Relaxed structures from a DFT study of one NO molecule in organosilicate glass (SiCOH) with two methyl groups to three Si (modelled as Si27C18O45H54)

They can include metastable forms, forms that only their symmetry keeps from distorting, and reference structures, such as a clean host or a free molecule. Many lattices were held, and may come from another functional. Learned potentials proposed many of the starting structures, and made any amorphous part.

A cell of the film with one added NO (18 C, 54 H, 1 N, 46 O and 27 Si atoms, net moment 1 μB), relaxed in r2SCAN+rVV10:
146
Lattice="12.0142 -0.9735 0.2358 -0.9962 12.2226 0.3549 0.2379 0.334 12.0871" pbc="T T T"
O 0.536 6.073 0.346
H 3.726 1.651 0.518
Si 2.035 5.512 0.581
H 7.851 2.454 0.692
O 4.109 8.767 0.952
Si 11.213 5.427 1.446
H 9.953 9.703 1.405
H 9.168 11.275 1.571
O 7.973 6.023 1.826
H -0.448 8.759 1.903
C 9.711 10.5 2.114
O 2.315 5.389 2.163
O 10.771 4.099 2.276
H 11.399 1.04 2.423
O 5.771 7.332 2.404
C -0.563 7.788 2.393
Si 4.634 8.48 2.44
H 10.648 10.938 2.469
H 9.678 1.366 2.617
Si 7.271 7.002 2.89
H 1.568 9.77 2.907
H 0.315 7.615 3.026
C 10.648 1.424 3.12
O 8.095 8.375 3.053
O 5.216 9.859 3.054
H 3.368 2.742 3.331
H 10.586 6.871 3.298
O 3.432 7.964 3.386
H 0.675 11.213 3.416
H 7.405 3.586 3.458
Si 8.723 9.807 3.497
Si 11.036 3.161 3.585
Si 2.094 4.829 3.673
C 1.483 10.528 3.69
H 2.418 11.098 3.7
H 7.694 1.877 3.843
O 0.577 4.279 3.806
H 5.747 0.325 3.912
H 4.369 4.078 3.924
H 10.617 0.765 3.994
C 3.395 3.583 4.03
O 7.497 10.788 3.958
H 1.075 2.023 4.122
C 7.437 2.851 4.27
O 7.231 6.19 4.282
Si 5.967 10.419 4.389
H 0.615 0.366 4.542
H 6.432 2.775 4.696
O 2.253 6.069 4.722
H 2.269 0.919 4.837
C 1.221 1.227 4.849
O 10.108 3.655 4.822
O 9.675 9.558 4.79
Si 3.088 7.433 4.878
H 3.32 3.198 5.05
C 5.041 11.854 5.061
Si 1.157 9.747 5.328
H 6.621 0.185 5.447
O -0.314 9.054 5.373
Si 8.673 3.36 5.54
O 6.052 9.221 5.496
O 9.314 7.062 5.647
O 2.228 8.562 5.637
H 4.128 11.498 5.554
Si 7.927 6.244 5.746
O 4.433 7.174 5.747
Si 10.145 8.431 5.846
O 8.199 4.75 6.263
Si 0.669 1.7 6.537
Si 5.628 8.006 6.468
O 1.275 10.841 6.512
H 7.748 11.33 6.602
O 8.81 2.234 6.692
H 4.978 4.84 6.707
O 6.887 7.012 6.721
O 11.076 0.924 6.756
O 1.366 3.077 7.074
H 5.699 3.304 7.203
H 1.258 6.215 7.331
O 9.932 9.021 7.329
Si 9.613 1.038 7.454
H 3.971 3.591 7.452
C 4.958 4.063 7.476
O 1.056 0.497 7.566
C 7.726 11.664 7.645
H 2.919 5.752 7.7
O 5.189 8.548 7.926
H 4.076 0.131 8.006
Si 0.908 11.338 8.023
H 6.683 11.722 7.972
C 1.894 5.725 8.076
H 11.16 6.321 8.231
H 8.234 10.894 8.232
Si 1.256 4.03 8.398
O -0.033 10.22 8.748
Si 10.491 8.605 8.811
H 9.541 6.347 8.93
C 2.485 11.619 8.918
O 9.772 1.415 9.032
H 1.849 6.32 8.997
C 10.544 6.782 9.011
H 3.079 10.703 9.011
O 11.715 3.2 9.068
Si 5.402 4.699 9.153
O 5.283 6.313 9.295
Si 5.534 7.896 9.383
O 6.918 4.214 9.453
O 2.058 3.264 9.6
O 7.069 8.225 9.765
Si 10.476 2.592 9.916
O 9.478 9.319 9.866
H 2.301 12.025 9.914
H 10.958 6.48 9.979
O 9.41 3.794 10.128
O 4.465 4.07 10.324
O 4.551 8.592 10.459
H 7.003 11.194 10.53
H 1.476 9.101 10.599
Si 7.932 4.093 10.706
Si 8.121 9.025 10.716
Si 3.079 3.424 10.851
H 4.029 1.158 11.047
N 10.799 11.356 11.057
O -0.203 11.892 11.207
O 7.945 5.557 11.417
C 7.397 10.588 11.352
H 11.957 1.419 11.504
H 7.382 1.81 11.477
C 2.006 9.38 11.514
H 2.191 10.456 11.486
C 11.019 1.978 11.566
C 3.414 1.812 11.673
Si 3.576 8.463 11.748
H 2.492 1.28 11.925
C 7.403 2.811 11.924
H 8.156 11.184 11.865
H 10.259 1.335 12.02
O 2.414 4.41 11.962
O 3.329 6.878 12.02
O 8.55 8.057 11.957
H 6.577 10.383 12.048
H 11.186 2.828 12.237
H 6.401 3.035 12.302
O 10.325 6.117 12.418
Si 8.761 6.521 12.399
H 1.339 9.184 12.36

A cell of the film with one added NO (18 C, 54 H, 1 N, 46 O and 27 Si atoms, net moment 1 μB), relaxed in r2SCAN+rVV10:
146
Lattice="12.0142 -0.9735 0.2358 -0.9962 12.2226 0.3549 0.2379 0.334 12.0871" pbc="T T T"
O 0.533 6.041 0.35
H 3.679 1.617 0.536
Si 2.036 5.489 0.586
H 7.835 2.418 0.66
O 4.102 8.748 0.951
Si 11.217 5.427 1.447
H 9.924 9.725 1.391
H 9.146 11.304 1.577
O 7.982 6.022 1.833
H -0.455 8.779 1.839
C 9.692 10.52 2.107
O 2.317 5.377 2.169
O 10.769 4.126 2.316
H 11.384 1.059 2.435
O 5.777 7.33 2.404
C -0.547 7.819 2.356
Si 4.634 8.473 2.438
H 10.634 10.951 2.459
H 9.665 1.395 2.629
Si 7.277 7.004 2.892
H 1.597 9.791 2.905
H 0.346 7.67 2.972
O 5.211 9.858 3.042
C 10.635 1.442 3.135
O 8.096 8.381 3.051
H 3.36 2.724 3.33
H 10.616 6.908 3.278
O 3.439 7.955 3.391
H 0.732 11.247 3.425
H 7.425 3.582 3.488
Si 8.714 9.818 3.493
Si 11.036 3.174 3.612
Si 2.1 4.818 3.679
C 1.524 10.543 3.696
H 2.47 11.094 3.716
O 0.582 4.273 3.821
H 5.732 0.333 3.898
H 7.714 1.876 3.887
H 4.374 4.054 3.915
H 10.599 0.777 4.003
C 3.398 3.565 4.029
O 7.485 10.795 3.954
H 1.068 2.014 4.122
C 7.454 2.853 4.306
O 7.237 6.198 4.287
Si 5.954 10.425 4.379
H 0.606 0.358 4.546
H 6.447 2.78 4.729
O 2.268 6.056 4.728
H 2.259 0.911 4.843
O 9.671 9.576 4.784
C 1.211 1.22 4.852
O 10.123 3.662 4.864
Si 3.095 7.425 4.883
H 3.328 3.181 5.05
C 5.027 11.861 5.047
O -0.306 9.07 5.337
Si 1.17 9.749 5.323
H 6.609 0.192 5.431
O 6.037 9.232 5.491
H 4.115 11.507 5.543
Si 8.685 3.375 5.578
O 9.322 7.077 5.641
O 2.227 8.552 5.636
Si 7.935 6.262 5.75
O 4.438 7.172 5.757
Si 10.156 8.446 5.831
O 8.206 4.772 6.281
Si 0.656 1.694 6.538
Si 5.628 8.018 6.47
O 1.28 10.828 6.523
H 7.721 11.363 6.605
O 8.815 2.263 6.745
H 4.984 4.825 6.699
O 6.898 7.037 6.721
O 11.064 0.925 6.756
O 1.359 3.065 7.082
H 5.687 3.283 7.208
H 1.256 6.196 7.321
O 9.964 9.035 7.317
H 3.961 3.589 7.443
Si 9.613 1.045 7.478
C 4.951 4.051 7.472
O 1.032 0.481 7.562
H 2.918 5.746 7.7
C 7.71 11.681 7.653
O 5.191 8.562 7.927
H 4.049 0.167 8.037
Si 0.902 11.334 8.026
H 6.669 11.742 7.989
C 1.892 5.715 8.072
H 11.158 6.315 8.182
H 8.216 10.897 8.225
Si 1.259 4.021 8.404
Si 10.496 8.596 8.802
O -0.03 10.216 8.768
H 9.547 6.338 8.897
C 2.465 11.641 8.936
H 1.839 6.317 8.988
C 10.552 6.77 8.974
H 3.073 10.735 9.033
O 9.799 1.393 9.06
O 11.723 3.194 9.089
Si 5.394 4.7 9.144
O 5.263 6.314 9.27
O 6.914 4.23 9.44
Si 5.523 7.894 9.38
O 2.069 3.255 9.6
O 7.054 8.209 9.777
O 9.467 9.291 9.847
Si 10.478 2.595 9.935
H 10.972 6.453 9.935
H 2.261 12.038 9.933
O 9.4 3.795 10.101
O 4.468 4.073 10.326
O 4.536 8.581 10.456
H 6.996 11.169 10.53
H 1.467 9.074 10.6
Si 7.926 4.088 10.692
Si 8.123 9.007 10.712
Si 3.089 3.411 10.852
H 4.109 1.179 11.046
O 10.995 11.529 11.022
N -0.346 11.669 11.243
C 7.427 10.582 11.347
H 7.376 1.793 11.427
O 7.94 5.539 11.429
C 1.998 9.355 11.515
H 2.182 10.431 11.481
H 11.953 1.509 11.592
C 10.988 2.019 11.609
C 3.434 1.789 11.653
Si 3.568 8.443 11.749
H 2.519 1.213 11.827
H 8.21 11.191 11.808
C 7.393 2.787 11.888
H 10.244 1.336 12.03
O 2.421 4.383 11.974
O 3.326 6.856 12.019
O 8.555 8.041 11.954
H 6.64 10.4 12.087
H 11.073 2.879 12.282
H 6.388 3.006 12.262
O 10.325 6.095 12.415
Si 8.763 6.506 12.401
H 1.328 9.166 12.359

A cell of the film with one added NO (18 C, 54 H, 1 N, 46 O and 27 Si atoms, net moment 1 μB), relaxed in r2SCAN+rVV10:
146
Lattice="12.0142 -0.9735 0.2358 -0.9962 12.2226 0.3549 0.2379 0.334 12.0871" pbc="T T T"
H 6.067 2.911 0.265
O 0.555 6.128 0.339
H 3.684 1.699 0.473
Si 2.046 5.53 0.514
H 1.22 8.788 0.54
H 7.735 2.537 0.729
O 4.268 8.682 0.848
H 10.017 9.65 1.236
Si 11.214 5.454 1.418
H 9.42 11.281 1.575
O 7.971 5.961 1.738
H -0.488 8.755 1.997
C 9.884 10.4 2.023
O 2.392 5.384 2.083
O 10.748 4.093 2.183
H 11.474 1.023 2.359
O 5.809 7.256 2.436
C -0.57 7.757 2.437
Si 4.72 8.445 2.368
H 10.874 10.7 2.381
H 9.747 1.353 2.493
Si 7.335 6.943 2.839
O 5.361 9.818 2.926
C 10.701 1.415 3.027
H 0.325 7.573 3.044
O 8.191 8.303 2.953
H 1.588 9.804 3.002
H 7.404 3.684 3.339
O 3.465 8.038 3.305
H 3.36 2.733 3.351
H 10.592 6.783 3.361
Si 8.862 9.717 3.393
Si 11.05 3.163 3.491
H 0.678 11.237 3.511
H 7.695 1.961 3.646
Si 2.118 4.859 3.598
H 5.913 0.277 3.675
O 0.588 4.338 3.706
C 1.5 10.569 3.779
O 7.652 10.725 3.833
H 2.426 11.155 3.769
H 10.639 0.765 3.905
C 3.373 3.59 4.03
H 4.364 4.058 3.969
H 1.07 2.002 4.093
C 7.431 2.913 4.116
O 7.357 6.148 4.236
Si 6.115 10.382 4.257
H 0.574 0.344 4.461
H 6.422 2.807 4.529
O 2.291 6.118 4.624
O 10.114 3.624 4.736
O 9.787 9.465 4.705
H 2.231 0.867 4.811
C 1.186 1.185 4.804
Si 3.144 7.471 4.794
C 5.205 11.845 4.858
H 3.23 3.23 5.052
H 6.775 0.211 5.222
Si 8.661 3.337 5.422
O 6.162 9.21 5.4
Si 1.227 9.767 5.418
H 4.288 11.508 5.353
O -0.238 9.062 5.498
O 4.514 7.189 5.619
O 2.317 8.577 5.62
Si 8.003 6.21 5.718
O 9.403 7.011 5.661
Si 10.199 8.405 5.851
O 8.236 4.704 6.223
O 4.343 1.213 6.385
Si 5.7 8.006 6.374
Si 0.6 1.642 6.481
O 8.734 2.146 6.509
H 7.748 11.198 6.482
O 1.396 10.82 6.64
O 11.01 0.882 6.662
O 6.942 6.997 6.659
H 4.752 5.168 6.761
N 5.306 1.353 7.027
O 1.31 3.01 7.024
H 5.762 3.74 6.969
H 1.108 6.122 7.191
Si 9.522 0.967 7.308
O 9.876 9.042 7.296
H 4.034 3.684 7.389
C 4.933 4.306 7.407
O 0.925 0.431 7.522
C 7.662 11.579 7.504
H 2.761 5.775 7.697
O 5.218 8.544 7.82
H 6.602 11.642 7.771
C 1.714 5.694 7.996
Si 0.837 11.323 8.095
H 10.941 6.313 8.192
H 8.14 10.841 8.153
Si 1.17 3.97 8.339
H 3.736 0.372 8.626
O -0.104 10.16 8.741
Si 10.394 8.621 8.797
O 9.614 1.35 8.887
H 1.564 6.311 8.891
H 9.337 6.408 8.922
O 11.628 3.055 9.023
C 10.361 6.794 8.989
Si 5.398 4.781 9.128
C 2.213 11.679 9.25
O 5.336 6.388 9.343
Si 5.498 7.982 9.328
H 2.932 10.856 9.307
O 6.889 4.213 9.425
O 2.031 3.257 9.529
Si 10.378 2.429 9.839
O 6.991 8.394 9.77
O 9.425 9.395 9.848
H 10.782 6.464 9.944
O 9.363 3.649 10.161
O 4.417 4.127 10.247
H 1.784 11.831 10.242
O 4.415 8.669 10.319
H 7.197 11.381 10.626
Si 7.899 4.083 10.685
Si 8.089 9.111 10.729
Si 3.048 3.449 10.777
H 1.373 9.248 10.863
H 4.034 1.2 11.004
H 11.572 0.75 11.175
O 8.02 5.584 11.3
C 10.936 1.616 11.393
C 7.436 10.676 11.43
C 3.401 1.848 11.614
H 7.158 1.901 11.572
Si 3.586 8.471 11.701
C 2.014 9.418 11.733
H 2.474 1.31 11.842
H 2.221 10.489 11.814
O 2.357 4.432 11.877
O 3.335 6.878 11.914
O 8.507 8.081 11.925
H 10.078 1.273 11.979
H 11.508 2.32 12.008
C 7.276 2.915 11.97
H 6.528 10.495 12.015
H 8.175 11.154 12.078
Si 8.779 6.543 12.327
O 10.36 6.213 12.38

A cell of the film with one added NO (18 C, 54 H, 1 N, 46 O and 27 Si atoms, net moment 1 μB), relaxed in r2SCAN+rVV10:
146
Lattice="12.0142 -0.9735 0.2358 -0.9962 12.2226 0.3549 0.2379 0.334 12.0871" pbc="T T T"
H 6.104 2.698 0.268
O 0.536 6.225 0.409
H 1.165 8.962 0.422
H 3.349 1.671 0.617
Si 2.011 5.597 0.619
O 4.342 11.726 0.71
H 7.779 2.478 0.812
O 4.18 8.808 1.014
N 5.635 -0.026 1.378
Si 11.191 5.486 1.501
H 9.991 9.728 1.464
H 9.215 11.303 1.674
O 7.949 6.023 1.877
H -0.51 8.785 2.066
O 2.292 5.389 2.192
C 9.752 10.508 2.195
O 10.786 4.104 2.259
H 11.4 1.056 2.407
O 5.772 7.339 2.513
Si 4.647 8.496 2.517
H 9.676 1.373 2.603
H 10.689 10.933 2.564
C 11.383 6.821 2.751
Si 7.283 7.007 2.957
H 1.574 9.783 3.001
C 10.647 1.434 3.106
O 8.122 8.373 3.092
H 0.234 7.601 3.159
O 5.22 9.866 3.161
H 3.369 2.772 3.403
H 7.341 3.684 3.418
H 10.505 6.847 3.403
O 3.407 7.988 3.417
H 0.647 11.213 3.486
Si 11.021 3.171 3.576
Si 8.752 9.795 3.564
H 7.611 1.958 3.738
Si 2.065 4.852 3.708
O 0.549 4.297 3.839
C 1.463 10.546 3.776
H 2.387 11.135 3.794
H 5.746 0.293 4.04
H 10.618 0.772 3.977
H 4.343 4.128 3.994
O 7.524 10.774 4.027
H 1.066 2.014 4.129
C 3.374 3.622 4.092
C 7.37 2.92 4.202
O 7.272 6.204 4.35
Si 6.001 10.413 4.488
H 0.614 0.36 4.57
H 6.367 2.836 4.633
O 2.215 6.105 4.745
O 10.06 3.663 4.79
H 2.26 0.93 4.873
C 1.21 1.229 4.87
Si 3.072 7.455 4.912
O 9.685 9.527 4.868
H 3.289 3.249 5.116
C 5.096 11.848 5.188
Si 1.148 9.761 5.416
H 6.711 0.205 5.524
Si 8.62 3.351 5.488
O -0.309 9.038 5.474
O 6.098 9.191 5.571
O 2.244 8.59 5.697
H 4.219 11.491 5.741
Si 7.929 6.224 5.83
O 9.31 7.055 5.797
O 4.428 7.175 5.759
Si 10.151 8.425 5.953
O 8.189 4.709 6.297
Si 0.637 1.727 6.543
Si 5.62 7.976 6.521
O 8.728 2.149 6.564
O 1.253 10.852 6.604
H 7.795 11.207 6.631
O 11.042 0.936 6.744
H 4.853 4.931 6.826
O 6.854 6.956 6.796
O 1.318 3.121 7.054
H 5.71 3.438 7.22
H 1.171 6.256 7.239
Si 9.555 1.018 7.394
O 9.958 9.053 7.424
O 1.023 0.549 7.604
H 3.98 3.581 7.563
C 4.929 4.125 7.561
C 7.735 11.605 7.648
H 2.821 5.835 7.708
C 1.776 5.796 8.027
O 5.152 8.508 7.972
H 6.684 11.638 7.953
H 4.047 0.23 8.077
Si 0.888 11.399 8.099
H 11.164 6.382 8.333
H 8.26 10.895 8.293
Si 1.185 4.089 8.365
H 1.671 6.407 8.932
Si 10.497 8.666 8.923
O -0.038 10.303 8.874
O 9.649 1.461 8.957
O 11.642 3.196 9.044
C 2.466 11.707 8.983
H 9.564 6.403 9.072
C 10.568 6.842 9.129
H 3.069 10.797 9.069
Si 5.391 4.714 9.251
O 5.296 6.327 9.435
Si 5.524 7.918 9.449
O 6.902 4.198 9.541
O 2.028 3.375 9.565
O 7.055 8.291 9.799
Si 10.425 2.545 9.894
O 9.468 9.375 9.961
H 2.283 12.102 9.984
H 11.004 6.543 10.087
O 9.405 3.75 10.256
O 4.438 4.062 10.402
O 4.542 8.645 10.508
H 7.078 11.294 10.62
H 1.48 9.234 10.743
Si 7.919 4.087 10.796
Si 8.098 9.071 10.78
Si 2.99 3.499 10.862
H 11.665 0.86 11.18
H 3.82 1.201 11.15
C 11.03 1.718 11.425
C 7.389 10.631 11.433
O 7.949 5.566 11.467
H 7.378 1.823 11.572
C 2.046 9.489 11.644
H 2.261 10.561 11.624
C 3.161 1.873 11.703
H 2.187 1.384 11.815
Si 3.601 8.533 11.823
O 2.325 4.529 11.931
H 10.186 1.359 12.024
H 11.608 2.416 12.04
C 7.363 2.823 12.018
O 8.482 8.081 12.018
H 8.129 11.167 12.033
O 3.338 6.953 12.099
H 6.515 10.426 12.059
O 10.311 6.197 12.473
Si 8.737 6.55 12.451

A cell of the film (18 C, 54 H, 45 O and 27 Si atoms), relaxed in r2SCAN+rVV10:
144
Lattice="12.0142 -0.9735 0.2358 -0.9962 12.2226 0.3549 0.2379 0.334 12.0871" pbc="T T T"
H 6.146 2.821 0.333
H 1.147 8.887 0.326
O 0.547 6.134 0.362
H 3.541 1.664 0.57
Si 2.033 5.53 0.566
H 7.826 2.537 0.817
O 4.162 8.761 0.94
H 9.994 9.707 1.396
Si 11.217 5.459 1.46
H 9.238 11.292 1.61
O 7.955 6.012 1.806
H -0.429 8.758 2.005
O 2.335 5.359 2.14
C 9.766 10.489 2.128
O 10.764 4.101 2.235
H 11.399 1.04 2.378
O 5.783 7.332 2.447
Si 4.651 8.485 2.443
C -0.557 7.772 2.461
H 10.709 10.901 2.498
H 9.678 1.37 2.566
Si 7.292 6.994 2.891
O 8.138 8.356 3.037
H 1.584 9.779 2.951
C 10.646 1.425 3.073
H 0.313 7.571 3.096
O 5.229 9.865 3.055
H 3.368 2.734 3.364
H 7.385 3.668 3.39
H 10.587 6.842 3.36
O 3.426 7.981 3.367
Si 11.028 3.162 3.543
Si 8.76 9.784 3.498
H 0.682 11.219 3.453
H 7.654 1.945 3.726
Si 2.088 4.827 3.656
C 1.49 10.539 3.731
H 2.423 11.113 3.745
O 0.566 4.285 3.774
H 5.772 0.307 3.893
H 10.61 0.765 3.945
O 7.528 10.762 3.949
H 4.355 4.08 3.958
H 1.07 2.001 4.089
C 3.381 3.584 4.053
C 7.407 2.911 4.18
O 7.284 6.184 4.282
Si 5.996 10.41 4.388
H 0.602 0.347 4.514
H 6.4 2.831 4.603
C 6.09 -0.359 4.701
O 2.24 6.082 4.69
H 2.253 0.9 4.826
C 1.205 1.208 4.823
O 10.093 3.647 4.779
O 9.691 9.534 4.808
Si 3.09 7.437 4.857
H 3.287 3.212 5.076
H 6.696 0.219 5.402
O -0.296 9.051 5.42
Si 1.171 9.75 5.368
Si 8.646 3.354 5.472
O 6.067 9.205 5.491
O 2.249 8.563 5.643
H 4.196 11.524 5.588
O 9.333 7.053 5.707
O 4.443 7.158 5.709
Si 7.948 6.23 5.758
Si 10.161 8.428 5.888
O 8.208 4.725 6.254
Si 0.632 1.694 6.499
Si 5.63 7.983 6.452
H 7.774 11.242 6.539
O 8.741 2.173 6.572
O 1.295 10.833 6.563
O 11.041 0.932 6.693
O 6.884 6.986 6.716
H 4.965 4.877 6.753
O 1.339 3.066 7.035
H 5.739 3.35 7.197
H 1.198 6.186 7.257
Si 9.561 1.008 7.361
O 9.952 9.04 7.363
O 0.986 0.494 7.544
H 4.01 3.585 7.492
C 4.984 4.082 7.504
C 7.72 11.609 7.569
H 2.854 5.76 7.695
O 5.175 8.509 7.91
H 6.669 11.648 7.874
C 1.815 5.721 8.033
H 4.008 0.256 8.06
Si 0.885 11.368 8.051
H 8.234 10.871 8.191
H 11.122 6.351 8.267
Si 1.221 4.012 8.363
O -0.029 10.249 8.805
O 9.676 1.402 8.935
H 1.726 6.328 8.942
Si 10.491 8.643 8.86
H 9.52 6.396 9.005
C 2.437 11.723 8.964
O 11.681 3.123 9.052
C 10.531 6.818 9.064
H 3.062 10.831 9.072
Si 5.434 4.69 9.191
O 5.353 6.307 9.341
Si 5.548 7.901 9.38
O 2.07 3.274 9.548
O 6.933 4.158 9.509
O 7.07 8.292 9.747
Si 10.447 2.481 9.883
O 9.48 9.374 9.902
H 10.963 6.51 10.021
H 2.221 12.126 9.955
O 9.427 3.69 10.234
O 4.46 4.076 10.342
O 4.546 8.596 10.44
H 1.476 9.125 10.649
H 7.077 11.283 10.551
Si 8.112 9.072 10.726
Si 3.053 3.442 10.827
Si 7.949 4.07 10.767
H 4.036 1.2 11.105
H 11.652 0.786 11.192
C 11.03 1.657 11.423
O 8.008 5.574 11.383
C 7.401 10.636 11.373
C 2.031 9.405 11.549
H 2.23 10.48 11.507
C 3.341 1.828 11.668
H 7.315 1.855 11.655
Si 3.597 8.471 11.748
H 2.406 1.274 11.805
O 2.359 4.445 11.905
H 8.15 11.188 11.948
H 10.179 1.321 12.025
H 11.619 2.354 12.03
O 3.343 6.888 12.017
O 8.505 8.085 11.966
H 6.539 10.441 12.02
C 7.375 2.875 12.05
O 10.345 6.212 12.438
Si 8.768 6.553 12.392

A cell of the film with one added NO (18 C, 54 H, 1 N, 46 O and 27 Si atoms, net moment 1 μB), relaxed in r2SCAN+rVV10:
146
Lattice="12.579 0.0609 0.2249 0.062 11.8359 0.0011 0.2299 -0.0009 12.4264" pbc="T T T"
O 0.983 9.747 0.12
H 7.342 8.201 0.347
Si 2.509 9.238 0.341
O 8.212 11.177 0.296
O 11.961 0.127 0.427
H 2.955 4.255 0.387
C 6.491 8.884 0.445
Si 4.381 11.76 0.503
H 9.046 5.957 0.68
O 3.419 10.501 0.792
Si 2.201 2.003 1.011
O 3.655 1.286 1.07
H 6.017 6.134 1.149
H 5.744 8.411 1.09
C 10.88 9.428 1.102
Si 12.337 10.532 1.12
H 11.606 3.014 1.218
C 2.377 3.815 1.204
H 1.394 4.296 1.236
Si 7.033 10.482 1.181
H 5.55 4.434 1.34
H 10.678 6.245 1.303
O 5.793 11.54 1.251
H 2.1 7.027 1.363
H 9.985 9.951 1.441
H 9.916 4.664 1.518
C 9.729 5.741 1.509
H 4.392 5.718 1.708
C 2.567 7.968 1.674
H 11.049 8.56 1.747
C 5.445 5.437 1.769
H 3.592 7.756 1.99
H 2.89 4.03 2.146
O 1.238 1.434 2.178
O 0.23 10.826 2.429
H 9.02 1.889 2.5
H 2.028 8.336 2.555
O 7.622 10.269 2.682
O 8.513 7.802 3.042
Si 0.441 0.419 3.137
Si 8.999 6.255 3.115
O 7.713 5.302 3.449
Si 6.082 5.425 3.491
C 8.844 1.725 3.57
H 8.442 0.714 3.678
O 11.624 1.188 3.756
Si 8.213 9.229 3.779
N 4.489 9.804 3.793
H 10.532 10.052 3.829
H 8.081 2.442 3.892
H 2.857 5.397 3.871
O 4.274 10.931 3.988
H 1.101 5.377 4.152
O 5.472 4.158 4.304
O 10.082 6.084 4.331
O 5.691 6.784 4.316
O 1.348 0.145 4.449
Si 10.411 1.976 4.487
O 10.795 3.566 4.547
C 2.08 5.419 4.64
C 9.743 9.867 4.564
O 7.051 8.976 4.909
H 9.574 10.788 5.128
H 5.01 1.296 5.192
O 1.968 2.596 5.184
H 2.163 6.385 5.152
H 10.111 9.107 5.263
Si 10.352 4.885 5.386
Si 6.39 7.626 5.514
H 6.699 1.658 5.586
Si 1.602 1.114 5.718
Si 5.324 3.633 5.85
C 5.661 1.835 5.886
Si 2.294 4.056 5.855
O 10.324 1.462 6.04
O 9.012 4.559 6.244
O 7.572 6.745 6.192
O 3.829 4.014 6.405
O 11.554 5.314 6.391
H 7.385 11.072 6.439
O 2.792 0.553 6.646
O 0.262 1.119 6.604
O 5.297 7.969 6.643
O 6.402 4.432 6.777
H 11.662 9.364 6.841
H 5.526 1.408 6.882
H 12.676 7.919 6.911
Si 7.752 5.312 6.958
O 1.252 4.244 7.105
O 4.095 10.19 7.228
Si 11.36 1.597 7.28
H 8.774 10.377 7.291
C 7.993 11.143 7.347
H 8.42 0.283 7.359
C 12.082 8.61 7.517
Si 12.247 4.532 7.66
Si 2.939 11.197 7.735
O 11.44 3.119 7.821
O 1.532 10.423 7.795
Si 4.865 8.919 7.867
H 11.25 8.049 7.952
O 10.846 0.585 8.424
Si 0.502 9.426 8.558
C 8.068 5.59 8.747
O 6.146 9.453 8.702
H 4.162 2.877 8.839
O 3.891 8.092 8.842
Si 6.945 10.877 8.823
H 8.87 6.322 8.888
O 5.825 0.277 8.959
C 12.081 5.435 9.246
H 7.17 5.986 9.233
H 12.593 6.399 9.25
O 3.294 11.776 9.202
H 8.354 4.663 9.254
H 2.496 5.469 9.465
H 11.027 5.593 9.497
O 1.342 8.407 9.508
O 12.09 10.386 9.712
Si 4.529 0.684 9.86
C 4.29 2.505 9.863
Si 11.426 11.848 9.851
H 12.523 4.818 10.036
Si 2.791 7.852 10.011
H 7.954 2.076 10.129
O 7.81 10.8 10.196
H 5.141 3.031 10.307
O 12.443 1.08 10.434
H 3.384 2.764 10.421
C 2.707 6.05 10.368
H 3.671 5.712 10.764
O 10.177 11.734 10.851
H 1.936 5.822 11.112
C 7.927 1.683 11.152
Si 8.604 11.78 11.224
O 4.787 0.07 11.339
O 3.265 8.67 11.336
H 6.898 1.745 11.515
H 8.538 2.335 11.784
H 6.282 9.025 11.878
Si 12.692 1.416 12.008
O 1.71 1.613 12.014
H 12.03 3.805 12.069
H 10.656 2.729 12.355
H 10.924 9.074 12.508
C 11.72 2.879 12.562
